Relaxed crystal structures

PdAgZn2 (Fm-3m), relaxed in r2SCAN:
{"group": "Fm-3m", "cell": {"a": 6.166}, "sites": [["Zn", "8c", 0.25, 0.25, 0.25], ["Ag", "4a", 0, 0, 0], ["Pd", "4b", 0.5, 0.5, 0.5]]}

PdCuZn2 (P4/mmm), relaxed in r2SCAN:
{"group": "P4/mmm", "cell": {"a": 2.989, "c": 5.92}, "sites": [["Pd", "1a", 0, 0, 0], ["Cu", "1b", 0, 0, 0.5], ["Zn", "2h", 0.5, 0.5, 0.2623]]}

PdCuZn2 (P4/mmm), relaxed in r2SCAN:
{"group": "P4/mmm", "cell": {"a": 3.867, "c": 3.553}, "sites": [["Pd", "1a", 0, 0, 0], ["Cu", "1c", 0.5, 0.5, 0], ["Zn", "2e", 0, 0.5, 0.5]]}

PdCuZn2 (Pmmn), relaxed in r2SCAN:
{"group": "Pmmn", "origin": 2, "cell": {"a": 5.463, "b": 4.32, "c": 4.5}, "sites": [["Pd", "2a", 0.25, 0.25, 0.3149], ["Cu", "2b", 0.25, 0.75, 0.6903], ["Zn", "4f", 0.0006, 0.25, 0.8111]]}

MgPd2Sn (P4/mmm), relaxed in r2SCAN:
{"group": "P4/mmm", "cell": {"a": 4.465, "c": 3.368}, "sites": [["Mg", "1a", 0, 0, 0], ["Sn", "1c", 0.5, 0.5, 0], ["Pd", "2e", 0, 0.5, 0.5]]}
